Relaxed surfaces of Fe5Ni3 (P4/mmm)

Miller indices refer to the conventional cell with roughly a = 2.8 Å, c = 11.3 Å. A slab's termination, or an adsorbate's site, needn't be the most stable one. Unless it was free, the lattice is the bulk crystal's, which may come from another functional.

A (001) slab (5 Fe and 3 Ni atoms, net moment 16.2 μB), relaxed in r2SCAN with the first 4 atoms held:
8
Lattice="2.8836 0 0 0 2.8836 0 0 0 23.7794" pbc="T T F"
Fe 0 0 9.682
Fe 1.442 1.442 11.115
Fe 0 0 12.529
Fe 1.442 1.442 13.943
Ni 0 0 7.157
Ni 1.442 1.442 8.344
Fe 0 0 15.405
Ni 1.442 1.442 16.658

A (104) slab (30 Fe and 18 Ni atoms, net moment 96.2 μB), relaxed in r2SCAN:
48
Lattice="2.8836 0 0 0 15.8824 0 0 0 24.222" pbc="T T F"
Fe 0 5.489 7.081
Fe 1.442 7.52 7.145
Ni 0 1.545 7.154
Ni 1.442 3.525 7.181
Fe 0 9.538 7.176
Fe 1.442 11.544 7.227
Fe 0 13.574 7.181
Ni 1.442 15.505 7.358
Ni 1.442 1.53 9.075
Fe 0 3.451 9.068
Fe 1.442 5.472 9.096
Fe 0 7.477 9.129
Ni 1.442 13.529 9.117
Fe 1.442 9.498 9.156
Fe 0 11.551 9.235
Ni 0 15.466 9.221
Fe 0 1.333 11.038
Fe 1.442 3.379 11.095
Fe 0 5.405 11.119
Ni 0 13.301 11.066
Ni 1.442 15.22 11.127
Fe 1.442 7.42 11.153
Fe 0 9.436 11.165
Ni 1.442 11.369 11.224
Ni 1.442 13.241 12.998
Fe 1.442 1.308 13.069
Fe 0 3.323 13.103
Fe 1.442 5.349 13.127
Ni 1.442 9.391 13.095
Fe 0 15.175 13.057
Fe 0 7.395 13.184
Ni 0 11.31 13.156
Ni 0 9.145 15.001
Fe 0 13.059 14.987
Fe 0 1.251 15.093
Fe 1.442 3.256 15.126
Ni 1.442 7.198 15.147
Ni 1.442 11.081 15.105
Fe 1.442 15.113 15.066
Fe 0 5.277 15.154
Ni 1.442 9.106 16.864
Ni 1.442 5.203 17.041
Fe 0 11.037 17.041
Fe 1.442 13.066 16.995
Fe 0 15.072 17.046
Fe 1.442 1.208 17.077
Fe 0 3.239 17.141
Ni 0 7.183 17.068
